Relaxed crystal structures

Sc2Co3Ni5 (R-3m), relaxed in r2SCAN:
{"group": "R-3m", "cell": {"a": 4.137, "c": 25.279}, "sites": [["Sc", "6c", 0, 0, 0.1051], ["Co", "3a", 0, 0, 0], ["Co", "6c", 0, 0, 0.3028], ["Ni", "3b", 0, 0, 0.5], ["Ni", "6c", 0, 0, 0.2057], ["Ni", "6c", 0, 0, 0.3964]]}

Sc2Co3Ni5 (R-3m), relaxed in r2SCAN:
{"group": "R-3m", "cell": {"a": 4.734, "c": 59.601}, "sites": [["Sc", "6c", 0, 0, 0.0346], ["Sc", "6c", 0, 0, 0.0991], ["Sc", "6c", 0, 0, 0.1555], ["Co", "9e", 0.5, 0, 0], ["Co", "18h", 0.5, 0.5, 0.0671], ["Ni", "18h", 0.5009, 0.4991, 0.1335], ["Ni", "3b", 0, 0, 0.5], ["Ni", "6c", 0, 0, 0.3666], ["Ni", "6c", 0, 0, 0.3], ["Ni", "6c", 0, 0, 0.4339], ["Ni", "6c", 0, 0, 0.2329]]}

Sc2Co3Ni5 (R3m), relaxed in r2SCAN:
{"group": "R3m", "cell": {"a": 4.747, "c": 57.967}, "sites": [["Sc", "3a", 0, 0, 0.025], ["Sc", "3a", 0, 0, 0.4205], ["Sc", "3a", 0, 0, 0.8222], ["Sc", "3a", 0, 0, 0.2201], ["Sc", "3a", 0, 0, 0.6173], ["Sc", "3a", 0, 0, 0.9719], ["Co", "3a", 0, 0, 0.3718], ["Co", "3a", 0, 0, 0.7733], ["Co", "3a", 0, 0, 0.1699], ["Co", "3a", 0, 0, 0.5692], ["Ni", "3a", 0, 0, 0.6969], ["Co", "3a", 0, 0, 0.0965], ["Co", "3a", 0, 0, 0.4959], ["Ni", "3a", 0, 0, 0.8958], ["Ni", "3a", 0, 0, 0.296], ["Ni", "9b", 0.499, 0.501, -0.0031], ["Ni", "9b", 0.4971, 0.5029, 0.3974], ["Co", "9b", 0.4999, 0.5001, 0.7962], ["Ni", "9b", 0.4993, 0.5007, 0.1956], ["Ni", "9b", 0.4996, 0.5004, 0.5953]]}

Sc2Co3Ni5 (P3m1), relaxed in r2SCAN:
{"group": "P3m1", "cell": {"a": 4.842, "c": 49.44}, "sites": [["Co", "3d", 0.5009, 0.4991, 0], ["Sc", "1a", 0, 0, 0.0258], ["Ni", "1c", "2/3", "1/3", 0.0403], ["Sc", "1b", "1/3", "2/3", 0.0532], ["Ni", "3d", 0.835, 0.165, 0.0795], ["Sc", "1b", "1/3", "2/3", 0.1191], ["Ni", "1a", 0, 0, 0.1189], ["Ni", "1c", "2/3", "1/3", 0.1188], ["Ni", "3d", 0.8345, 0.1655, 0.1582], ["Sc", "1b", "1/3", "2/3", 0.1847], ["Ni", "1c", "2/3", "1/3", 0.1978], ["Sc", "1a", 0, 0, 0.2077], ["Ni", "3d", 0.4999, 0.5001, 0.2374], ["Sc", "1a", 0, 0, 0.2672], ["Ni", "1b", "1/3", "2/3", 0.2771], ["Sc", "1c", "2/3", "1/3", 0.2903], ["Ni", "3d", 0.1656, 0.8344, 0.3167], ["Sc", "1c", "2/3", "1/3", 0.3561], ["Ni", "1a", 0, 0, 0.3561], ["Ni", "1b", "1/3", "2/3", 0.3561], ["Ni", "3d", 0.1656, 0.8344, 0.3954], ["Sc", "1c", "2/3", "1/3", 0.4219], ["Ni", "1b", "1/3", "2/3", 0.435], ["Sc", "1a", 0, 0, 0.445], ["Ni", "3d", 0.4999, 0.5001, 0.4747], ["Sc", "1a", 0, 0, 0.5045], ["Ni", "1c", "2/3", "1/3", 0.5143], ["Sc", "1b", "1/3", "2/3", 0.5274], ["Ni", "3d", 0.8348, 0.1652, 0.5539], ["Sc", "1b", "1/3", "2/3", 0.5931], ["Ni", "1a", 0, 0, 0.5934], ["Ni", "1c", "2/3", "1/3", 0.5931], ["Ni", "3d", 0.8316, 0.1684, 0.6325], ["Sc", "1b", "1/3", "2/3", 0.6589], ["Ni", "1a", 0, 0, 0.6718], ["Sc", "1c", "2/3", "1/3", 0.6835], ["Ni", "3d", 0.1674, 0.8326, 0.7113], ["Sc", "1c", "2/3", "1/3", 0.7463], ["Ni", "1a", 0, 0, 0.7513], ["Co", "1b", "1/3", "2/3", 0.7525], ["Co", "3d", 0.1659, 0.8341, 0.7919], ["Co", "1c", "2/3", "1/3", 0.7976], ["Co", "3d", 0.8353, 0.1647, 0.8358], ["Co", "1b", "1/3", "2/3", 0.8341], ["Co", "3d", 0.4999, 0.5001, 0.8767], ["Co", "1a", 0, 0, 0.877], ["Co", "3d", 0.167, 0.833, 0.9182], ["Co", "1c", "2/3", "1/3", 0.9188], ["Co", "3d", 0.835, 0.165, 0.9599], ["Co", "1b", "1/3", "2/3", 0.9589]]}

Sc2Co3Ni5 (C2/m), relaxed in r2SCAN:
{"group": "C2/m", "cell": {"a": 19.976, "b": 8.268, "c": 9.209, "beta": 93.36}, "sites": [["Sc", "4i", 0.0707, 0, 0.105], ["Sc", "4i", 0.0708, 0, 0.6046], ["Sc", "4i", 0.2497, 0, 0.1282], ["Sc", "4i", 0.2513, 0, 0.6291], ["Sc", "4i", 0.4298, 0, 0.1472], ["Sc", "4i", 0.4298, 0, 0.6523], ["Co", "4i", 0.3497, 0, 0.3864], ["Co", "8j", 0.1497, 0.2488, 0.2363], ["Co", "8j", 0.1493, 0.2537, 0.4871], ["Co", "8j", 0.1505, 0.2536, 0.7369], ["Co", "8j", 0.1496, 0.2493, 0.9867], ["Ni", "4i", 0.1496, 0, 0.3652], ["Ni", "4i", 0.1502, 0, 0.8605], ["Ni", "4i", 0.3501, 0, 0.8885], ["Ni", "8j", 0.0464, 0.3331, 0.5945], ["Ni", "8j", 0.0465, 0.1693, 0.3485], ["Ni", "8j", 0.0469, 0.1693, 0.847], ["Ni", "8j", 0.0469, 0.3304, 0.0953], ["Ni", "8j", 0.2489, 0.1683, 0.3786], ["Ni", "8j", 0.2499, 0.3316, 0.1225]]}
